Relaxed structures: Au(001) on HfO2(100) (polar orthorhombic hafnia structure)

The metal film is strained to fit the substrate, and the learned potential PET-MAD placed it. DFT then relaxed the substrate's upper half and the film's two nearest planes, with the rest of the film rigid.

The substrate's slab alone (32 Hf and 64 O atoms), relaxed in r2SCAN+rVV10:
96
Lattice="10.0359 0 0 0 10.0897 0 0 0 29.8092" pbc="T T F"
O 0.029 1.264 5.5
O 5.047 1.264 5.5
O 0.029 6.309 5.5
O 5.047 6.309 5.5
O 2.472 3.974 5.725
O 7.49 3.974 5.725
O 2.472 9.019 5.725
O 7.49 9.019 5.725
Hf 1.206 2.541 6.446
Hf 6.223 2.541 6.446
Hf 1.206 7.586 6.446
Hf 6.223 7.586 6.446
Hf 3.811 0.1 6.627
Hf 8.829 0.1 6.627
Hf 3.811 5.145 6.627
Hf 8.829 5.145 6.627
O 2.745 1.667 7.285
O 7.763 1.667 7.285
O 2.745 6.712 7.285
O 7.763 6.712 7.285
O 0.121 3.818 7.59
O 5.139 3.818 7.59
O 0.121 8.863 7.59
O 5.139 8.863 7.59
O 0.131 1.307 8.073
O 5.149 1.307 8.073
O 0.131 6.352 8.073
O 5.149 6.352 8.073
O 2.789 4.288 8.456
O 7.807 4.288 8.456
O 2.789 9.333 8.456
O 7.807 9.333 8.456
Hf 3.814 2.564 9.026
Hf 8.832 2.564 9.026
Hf 3.814 7.609 9.026
Hf 8.832 7.609 9.026
Hf 1.154 0.035 9.335
Hf 6.172 0.035 9.335
Hf 1.154 5.08 9.335
Hf 6.172 5.08 9.335
O 2.147 1.829 9.875
O 7.165 1.829 9.875
O 2.147 6.874 9.875
O 7.165 6.874 9.875
O 4.814 3.781 10.414
O 9.832 3.781 10.414
O 4.814 8.826 10.414
O 9.832 8.826 10.414
O 4.814 1.259 10.576
O 9.832 1.259 10.576
O 4.814 6.303 10.576
O 9.832 6.303 10.576
O 2.162 4.322 11.085
O 7.18 4.322 11.085
O 2.162 9.367 11.085
O 7.18 9.367 11.085
Hf 1.156 2.553 11.652
Hf 6.173 2.553 11.652
Hf 1.156 7.598 11.652
Hf 6.173 7.598 11.652
Hf 3.812 0.032 11.956
Hf 8.83 0.032 11.956
Hf 3.812 5.077 11.956
Hf 8.83 5.077 11.956
O 2.783 1.749 12.531
O 7.801 1.749 12.531
O 2.783 6.794 12.531
O 7.801 6.794 12.531
O 0.133 3.827 12.91
O 5.151 3.827 12.91
O 0.133 8.872 12.91
O 5.151 8.872 12.91
O 0.118 1.291 13.398
O 5.136 1.291 13.398
O 0.118 6.336 13.398
O 5.136 6.336 13.398
O 2.741 4.177 13.69
O 7.758 4.177 13.69
O 2.741 9.222 13.69
O 7.758 9.222 13.69
Hf 3.81 2.615 14.357
Hf 8.828 2.615 14.357
Hf 3.81 7.66 14.357
Hf 8.828 7.66 14.357
Hf 1.206 0.012 14.536
Hf 6.223 0.012 14.536
Hf 1.206 5.057 14.536
Hf 6.223 5.057 14.536
O 2.475 1.442 15.259
O 7.493 1.442 15.259
O 2.475 6.487 15.259
O 7.493 6.487 15.259
O 0.027 3.782 15.482
O 5.045 3.782 15.482
O 0.027 8.827 15.482
O 5.045 8.827 15.482

The strained film alone (52 Au atoms), relaxed in r2SCAN+rVV10:
52
Lattice="10.0359 0 0 0 10.0897 0 0 0 29.8092" pbc="T T F"
Au 8.874 0.374 17.363
Au 2.698 1.15 17.363
Au 6.558 1.926 17.363
Au 0.383 2.702 17.363
Au 4.242 3.478 17.363
Au 8.102 4.254 17.363
Au 1.927 5.031 17.363
Au 5.786 5.807 17.363
Au 9.646 6.583 17.363
Au 3.47 7.359 17.363
Au 7.33 8.135 17.363
Au 1.155 8.911 17.363
Au 5.014 9.687 17.363
Au 0.769 0.763 19.529
Au 4.629 1.539 19.529
Au 8.489 2.315 19.529
Au 2.313 3.091 19.529
Au 6.173 3.868 19.529
Au 10.033 4.644 19.529
Au 3.857 5.42 19.529
Au 7.717 6.196 19.529
Au 1.541 6.972 19.529
Au 5.401 7.748 19.529
Au 9.261 8.524 19.529
Au 3.085 9.3 19.529
Au 6.945 10.077 19.529
Au 8.878 0.379 21.723
Au 2.702 1.155 21.723
Au 6.562 1.931 21.723
Au 0.386 2.707 21.723
Au 4.246 3.483 21.723
Au 8.106 4.259 21.723
Au 1.93 5.035 21.723
Au 5.79 5.812 21.723
Au 9.65 6.588 21.723
Au 3.474 7.364 21.723
Au 7.334 8.14 21.723
Au 1.158 8.916 21.723
Au 5.018 9.692 21.723
Au 0.772 0.767 23.773
Au 4.632 1.543 23.773
Au 8.492 2.319 23.773
Au 2.316 3.095 23.773
Au 6.176 3.871 23.773
Au 0 4.647 23.773
Au 3.86 5.424 23.773
Au 7.72 6.2 23.773
Au 1.544 6.976 23.773
Au 5.404 7.752 23.773
Au 9.264 8.528 23.773
Au 3.088 9.304 23.773
Au 6.948 10.08 23.773
